Relaxed structures: Fm-3m DyH2(110) on Fm-3m Au(110)

2 cells of DyH2(110) on 3 of Au(110), with [001] along [1-1-2]; the film is strained by −2.6% and −2.6% in the plane and +1.2% along its normal. The learned potential PET-MAD placed the film on the substrate, for up to three pairs of terminations. DFT then relaxed up to 6 Å on each side of the interface, with the rest of the substrate held and the rest of the film rigid, and the same atoms of each slab alone.

The interface (24 Au, 14 Dy and 28 H atoms), relaxed in r2SCAN+rVV10:
66
Lattice="2.9074 4.1116 0 -5.8147 4.1116 0 0 0 38.4" pbc="T T F"
Au -1.448 2.052 7.369
Au -4.355 6.164 7.369
Au -1.448 6.164 7.369
Au -5.81 4.108 8.628
Au -2.903 4.108 8.628
Au 0.004 4.108 8.628
Au -1.45 2.054 10.212
Au -4.357 6.166 10.212
Au -1.45 6.166 10.212
Au -5.813 4.112 11.626
Au -2.906 4.112 11.626
Au 0.001 4.112 11.626
Au -1.422 2.046 13.11
Au -4.355 6.166 13.127
Au -1.473 6.173 13.111
Au -2.918 4.069 14.496
Au 0.032 4.145 14.497
Au -5.804 4.104 14.62
Au -4.347 6.155 16.026
Au -1.411 2.127 16.086
Au -1.463 6.075 16.087
Au -3.039 4.073 17.342
Au 0.169 4.126 17.344
Au -2.889 8.199 17.654
Dy -4.337 6.138 19.372
Dy -1.435 4.076 19.687
H -0.682 2.058 19.84
H -2.178 6.099 19.839
H 0.662 3.926 20.006
H -3.528 4.236 20.012
Dy 1.502 5.083 21.532
H -5.041 5.17 21.477
H -3.639 7.095 21.475
Dy -1.459 7.183 21.533
H -2.131 3.055 21.554
H -0.735 5.097 21.553
H -0.718 2.004 23.395
H -3.621 4.062 23.394
Dy -1.432 4.076 23.429
H 0.757 4.091 23.393
Dy -4.34 6.132 23.384
H -2.147 6.149 23.395
Dy 1.475 5.104 25.25
Dy -1.432 7.16 25.25
H -2.146 3.067 25.252
H -5.053 5.123 25.252
H -0.717 5.087 25.25
H -3.624 7.143 25.25
H -0.725 1.989 27.114
H -3.632 4.044 27.114
Dy -1.43 4.074 27.092
H 0.773 4.11 27.115
Dy -4.337 6.13 27.092
H -2.134 6.165 27.115
H -2.141 3.063 28.969
H -5.048 5.119 28.969
H -0.709 5.086 28.967
Dy 1.483 5.101 29.006
H -3.616 7.142 28.967
Dy -1.424 7.156 29.006
Dy -1.421 4.072 30.666
Dy -4.328 6.128 30.666
H -0.684 2.027 30.983
H -3.592 4.083 30.983
H 0.75 4.062 30.978
H -2.158 6.118 30.978

The strained slab of Fm-3m DyH2(110) alone (14 Dy and 28 H atoms), relaxed in r2SCAN+rVV10:
42
Lattice="2.9074 4.1116 0 -5.8147 4.1116 0 0 0 25.6" pbc="T T F"
H -0.703 2.016 7.171
H -3.61 4.072 7.171
H 0.75 4.07 7.171
H -2.158 6.126 7.171
Dy -1.43 4.071 7.446
Dy -4.338 6.127 7.446
H -2.158 3.043 9.114
H -5.066 5.099 9.114
H -0.704 5.099 9.114
Dy 1.476 5.099 9.086
H -3.611 7.155 9.114
Dy -1.431 7.155 9.086
H -0.733 1.978 10.966
H -3.64 4.034 10.966
Dy -1.433 4.072 10.951
H 0.775 4.11 10.965
Dy -4.34 6.128 10.952
H -2.133 6.166 10.965
H -2.148 3.064 12.806
H -5.056 5.12 12.806
H -0.719 5.084 12.804
Dy 1.473 5.101 12.804
H -3.626 7.139 12.804
Dy -1.435 7.157 12.804
Dy -1.432 4.071 14.646
Dy -4.339 6.127 14.646
H -0.727 1.985 14.668
H -3.634 4.041 14.668
H 0.771 4.106 14.669
H -2.136 6.162 14.669
H -2.143 3.06 16.523
H -5.051 5.115 16.523
H -0.711 5.083 16.521
H -3.618 7.138 16.521
Dy 1.481 5.097 16.56
Dy -1.426 7.153 16.56
Dy -1.423 4.069 18.22
Dy -4.33 6.125 18.22
H -0.687 2.024 18.537
H -3.594 4.08 18.537
H 0.748 4.059 18.532
H -2.16 6.115 18.532
